Relaxed structures: P63/mcm Sc5Si3(10-10) on Fddd TiSi2(111)

1 cell of Sc5Si3(10-10) on 2 of TiSi2(111), with [0001] along [01-1]; the film is strained by +1.9% and −3.8% in the plane and +0.8% along its normal. The learned potential PET-MAD placed the film on the substrate, for up to three pairs of terminations. DFT then relaxed up to 6 Å on each side of the interface, with the rest of the substrate held and the rest of the film rigid, and the same atoms of each slab alone.

The interface (20 Sc, 44 Si and 16 Ti atoms), relaxed in r2SCAN+rVV10:
80
Lattice="-3.557 4.729 0 -5.956 -4.729 0 0 0 40.96" pbc="T T F"
Si -7.118 -0.76 6.804
Si -2.362 -0.76 6.804
Si -5.821 -2.696 7.382
Si -4.622 2.034 7.382
Ti -4.694 -0.42 7.727
Ti -3.495 4.309 7.727
Ti -7.077 1.538 8.527
Ti -2.32 1.538 8.527
Si -7.031 -0.974 9.139
Si -2.275 -0.974 9.139
Si -5.867 -3.79 9.869
Si -4.668 0.939 9.869
Si -4.738 -1.561 10.141
Si -3.538 3.168 10.141
Si -7.139 0.414 11.115
Si -2.383 0.414 11.115
Ti -7.081 -2.147 11.425
Ti -5.882 2.582 11.425
Ti -4.715 -0.218 12.332
Ti -3.515 4.511 12.332
Si -4.694 -2.74 12.656
Si -3.495 1.989 12.656
Si -7.072 -0.826 13.585
Si -2.316 -0.826 13.585
Si -5.935 1.402 13.866
Si -1.179 1.402 13.866
Si -4.756 -1.414 14.795
Si -3.557 3.315 14.795
Ti -8.293 0.793 15.119
Ti -3.536 0.793 15.119
Ti -5.909 2.695 16.04
Ti -7.107 -2.025 16.069
Si -5.906 0.183 16.355
Si -1.124 0.178 16.398
Si -4.727 -2.618 17.305
Si -3.484 2.127 17.31
Si -3.562 -0.379 17.497
Si -8.321 -0.395 17.62
Si -5.841 1.453 18.458
Si -1.151 1.489 18.558
Ti -5.957 -0.996 18.903
Ti -4.747 3.714 18.92
Si -3.614 -1.689 19.607
Ti -3.539 0.837 19.675
Ti -8.308 0.833 19.836
Si -2.322 3.045 20.044
Si -5.829 0.809 21.023
Si -1.121 0.481 21.083
Sc -3.475 -0.938 22.116
Sc -3.943 2.502 22.143
Sc -6.788 -1.868 22.578
Sc -8.146 0.819 22.847
Si -1.331 0.162 23.443
Si -5.5 0.566 23.421
Si -4.72 -1.683 24.518
Si -2.893 3.431 24.538
Sc -3.453 0.767 25.117
Sc -5.593 2.839 25.086
Sc -6.316 -3.525 25.724
Sc -6.733 -0.111 25.742
Sc -4.279 -1.819 27.355
Si -2.093 -0.109 27.355
Si -5.138 1.362 27.354
Sc -2.941 3.062 27.355
Sc -6.429 -3.494 29.014
Sc -6.746 0.006 29.015
Sc -3.613 0.623 29.607
Sc -5.391 2.988 29.65
Si -4.543 -1.968 30.043
Si -2.68 3.212 30.046
Si -1.566 0.385 31.545
Si -5.657 0.861 31.54
Sc -8.371 0.623 31.89
Sc -6.59 -1.742 31.955
Sc -3.465 -1.146 32.495
Sc -3.756 2.387 32.497
Si -4.962 -2.37 34.167
Si -8.219 -1.115 34.167
Sc -6.159 0.544 34.227
Sc -1.076 0.714 34.228

The strained slab of P63/mcm Sc5Si3(10-10) alone (20 Sc and 12 Si atoms), relaxed in r2SCAN+rVV10:
32
Lattice="-3.557 4.729 0 -5.956 -4.729 0 0 0 25.6" pbc="T T F"
Sc -3.5 -1.268 6.812
Sc -3.654 2.367 6.812
Sc -6.555 -1.821 7.379
Sc -8.328 0.549 7.383
Si -1.55 0.281 7.59
Si -5.595 0.808 7.592
Si -4.508 -2.063 9.222
Si -2.644 3.162 9.221
Sc -3.572 0.549 9.592
Sc -5.354 2.91 9.556
Sc -6.41 -3.593 10.213
Sc -6.69 -0.046 10.211
Sc -4.241 -1.896 11.892
Si -2.054 -0.186 11.892
Si -5.099 1.284 11.891
Sc -2.902 2.985 11.893
Sc -6.39 -3.571 13.551
Sc -6.708 -0.071 13.552
Sc -3.574 0.546 14.144
Sc -5.352 2.911 14.188
Si -4.505 -2.045 14.58
Si -2.642 3.135 14.583
Si -1.528 0.308 16.082
Si -5.619 0.784 16.077
Sc -8.333 0.546 16.427
Sc -6.551 -1.819 16.492
Sc -3.426 -1.223 17.032
Sc -3.717 2.309 17.034
Si -4.923 -2.447 18.704
Si -8.18 -1.192 18.704
Sc -6.12 0.467 18.764
Sc -1.038 0.636 18.765

The interface (20 Sc, 44 Si and 16 Ti atoms), relaxed in r2SCAN+rVV10:
80
Lattice="-3.557 4.729 0 -5.956 -4.729 0 0 0 40.32" pbc="T T F"
Si -7.118 -0.76 6.718
Si -2.362 -0.76 6.718
Si -5.821 -2.696 7.297
Si -4.622 2.034 7.297
Ti -4.694 -0.42 7.641
Ti -3.495 4.309 7.641
Ti -7.077 1.538 8.441
Ti -2.32 1.538 8.441
Si -7.031 -0.974 9.053
Si -2.275 -0.974 9.053
Si -5.867 -3.79 9.783
Si -4.668 0.939 9.783
Si -4.738 -1.561 10.055
Si -3.538 3.168 10.055
Si -7.139 0.414 11.029
Si -2.383 0.414 11.029
Ti -7.081 -2.147 11.339
Ti -5.882 2.582 11.339
Ti -4.715 -0.218 12.246
Ti -3.515 4.511 12.246
Si -4.694 -2.74 12.57
Si -3.495 1.989 12.57
Si -7.072 -0.826 13.499
Si -2.316 -0.826 13.499
Si -5.935 1.402 13.78
Si -1.179 1.402 13.78
Si -4.756 -1.414 14.709
Si -3.557 3.315 14.709
Ti -8.293 0.793 15.033
Ti -3.536 0.793 15.033
Ti -7.12 -2.027 15.946
Ti -5.918 2.71 15.969
Si -5.885 0.171 16.288
Si -1.152 0.179 16.261
Si -4.706 -2.601 17.211
Si -3.527 2.113 17.221
Si -8.35 -0.394 17.438
Si -3.587 -0.389 17.517
Si -1.144 1.515 18.313
Si -5.967 1.522 18.367
Ti -5.932 -0.977 18.774
Ti -1.243 -0.976 18.766
Ti -8.239 0.838 19.642
Ti -3.521 0.826 19.756
Si -2.403 3.086 19.775
Si -3.646 -1.676 20.241
Si -0.972 0.862 20.688
Si -5.863 0.957 20.804
Sc -6.096 -1.482 21.732
Sc -4.982 3.235 21.79
Si -8.65 -0.115 21.992
Si -2.53 1.952 21.993
Sc -7.18 1.511 23.335
Sc -4.033 0.327 23.357
Sc -0.858 0.855 23.977
Sc -2.547 3.307 24.288
Si -5.761 -1.321 24.466
Si -5.307 2.993 24.471
Si -8.339 0.771 25.918
Si -2.882 1.1 25.911
Sc -5.612 0.848 26.287
Sc -3.763 -1.454 26.411
Sc -6.923 -2.105 26.971
Sc -4.203 3.848 26.971
Si -5.312 -0.752 28.63
Sc -8.011 0.797 28.631
Sc -3.115 0.949 28.631
Si -5.824 2.506 28.631
Sc -6.906 -2.09 30.284
Sc -4.221 3.838 30.283
Sc -3.787 -1.49 30.897
Sc -5.566 0.874 30.938
Si -8.272 0.639 31.307
Si -2.859 1.11 31.306
Si -5.817 -1.241 32.914
Si -5.308 2.987 32.916
Sc -0.81 0.872 33.123
Sc -2.587 3.237 33.089
Sc -3.856 0.331 33.69
Sc -7.271 1.419 33.688

The strained slab of P63/mcm Sc5Si3(10-10) alone (20 Sc and 12 Si atoms), relaxed in r2SCAN+rVV10:
32
Lattice="-3.557 4.729 0 -5.956 -4.729 0 0 0 25.6" pbc="T T F"
Sc -6.394 -1.575 6.815
Sc -4.83 3.29 6.815
Si -8.741 0.211 6.918
Si -2.478 1.49 6.919
Sc -3.974 0.254 8.577
Sc -7.244 1.45 8.579
Sc -0.853 0.851 9.095
Sc -2.631 3.216 9.185
Si -5.866 -1.271 9.496
Si -5.35 2.975 9.495
Si -8.329 0.627 11.014
Si -2.892 1.079 11.014
Sc -5.612 0.854 11.406
Sc -3.829 -1.513 11.459
Sc -6.967 -2.126 12.047
Sc -4.248 3.827 12.047
Si -5.356 -0.773 13.706
Sc -8.055 0.776 13.707
Sc -3.159 0.928 13.707
Si -5.868 2.485 13.707
Sc -6.95 -2.11 15.36
Sc -4.266 3.817 15.359
Sc -3.831 -1.511 15.973
Sc -5.61 0.854 16.014
Si -8.316 0.618 16.383
Si -2.903 1.089 16.382
Si -5.862 -1.262 17.989
Si -5.352 2.966 17.992
Sc -0.854 0.851 18.199
Sc -2.631 3.216 18.165
Sc -3.9 0.31 18.766
Sc -7.315 1.398 18.763

The interface (20 Sc, 44 Si and 16 Ti atoms), relaxed in r2SCAN+rVV10:
80
Lattice="-3.557 4.729 0 -5.956 -4.729 0 0 0 40.96" pbc="T T F"
Si -7.118 -0.76 6.818
Si -2.362 -0.76 6.818
Si -5.821 -2.696 7.397
Si -4.622 2.034 7.397
Ti -4.694 -0.42 7.741
Ti -3.495 4.309 7.741
Ti -7.077 1.538 8.541
Ti -2.32 1.538 8.541
Si -7.031 -0.974 9.153
Si -2.275 -0.974 9.153
Si -5.867 -3.79 9.883
Si -4.668 0.939 9.883
Si -4.738 -1.561 10.155
Si -3.538 3.168 10.155
Si -7.139 0.414 11.129
Si -2.383 0.414 11.129
Ti -7.081 -2.147 11.439
Ti -5.882 2.582 11.439
Ti -4.715 -0.218 12.346
Ti -3.515 4.511 12.346
Si -4.694 -2.74 12.67
Si -3.495 1.989 12.67
Si -7.072 -0.826 13.599
Si -2.316 -0.826 13.599
Si -5.935 1.402 13.88
Si -1.179 1.402 13.88
Si -4.756 -1.414 14.809
Si -3.557 3.315 14.809
Ti -8.293 0.793 15.133
Ti -3.536 0.793 15.133
Ti -7.132 -2.015 16.057
Ti -5.929 2.707 16.07
Si -5.901 0.175 16.338
Si -1.134 0.173 16.356
Si -4.722 -2.573 17.325
Si -3.519 2.161 17.326
Si -8.339 -0.368 17.597
Si -3.57 -0.379 17.585
Si -5.956 1.481 18.39
Si -1.195 1.516 18.379
Ti -5.959 -1.001 19.015
Ti -4.762 3.734 19.024
Ti -3.537 0.921 19.685
Ti -8.258 0.966 19.743
Si -8.358 -1.495 20.125
Si -3.695 -1.488 20.056
Si -1.171 1.227 20.742
Si -5.686 1.661 20.776
Si -4.742 -0.322 21.917
Si -8.948 -0.082 22.039
Sc -2.139 -0.619 22.443
Sc -3.558 2.044 22.472
Sc -6.37 -2.255 22.946
Sc -6.871 1.232 23.09
Sc -9.002 -0.414 24.703
Sc -4.384 -0.448 24.659
Si -2.135 1.177 24.697
Si -5.201 2.605 24.724
Sc -6.501 -2.194 26.338
Sc -6.833 1.32 26.377
Sc -1.909 -0.44 26.993
Sc -3.688 1.917 26.959
Si -4.615 -0.672 27.409
Si -8.717 -0.219 27.407
Si -1.635 1.69 28.836
Si -5.737 2.145 28.838
Sc -4.887 -2.81 29.256
Sc -6.668 -0.447 29.296
Sc -3.516 0.168 29.878
Sc -3.856 3.666 29.877
Sc -7.333 -2.877 31.547
Si -5.1 -1.141 31.54
Si -8.234 0.247 31.541
Sc -5.996 1.984 31.547
Sc -3.507 0.185 33.34
Sc -3.867 3.649 33.347
Sc -6.665 -0.449 33.718
Sc -4.885 -2.811 33.758
Si -1.566 1.785 34.236
Si -5.806 2.044 34.235

The strained slab of P63/mcm Sc5Si3(10-10) alone (20 Sc and 12 Si atoms), relaxed in r2SCAN+rVV10:
32
Lattice="-3.557 4.729 0 -5.956 -4.729 0 0 0 25.6" pbc="T T F"
Si -4.581 -0.563 6.694
Si -8.816 -0.316 6.693
Sc -1.942 -0.437 7.151
Sc -3.722 1.926 7.21
Sc -6.532 -2.177 7.579
Sc -6.87 1.303 7.577
Sc -4.412 -0.507 9.365
Sc -8.988 -0.369 9.364
Si -2.161 1.218 9.374
Si -5.283 2.635 9.374
Sc -6.54 -2.198 11.03
Sc -6.858 1.321 11.03
Sc -1.944 -0.439 11.647
Sc -3.721 1.927 11.596
Si -4.65 -0.663 12.088
Si -8.752 -0.21 12.086
Si -1.67 1.699 13.515
Si -5.772 2.154 13.517
Sc -4.922 -2.801 13.934
Sc -6.703 -0.438 13.975
Sc -3.551 0.177 14.557
Sc -3.891 3.675 14.556
Si -5.135 -1.132 16.218
Si -8.269 0.256 16.22
Sc -1.412 1.861 16.226
Sc -6.031 1.993 16.226
Sc -3.542 0.194 18.019
Sc -3.902 3.658 18.026
Sc -4.92 -2.802 18.437
Sc -6.7 -0.44 18.396
Si -1.601 1.794 18.914
Si -5.841 2.053 18.914
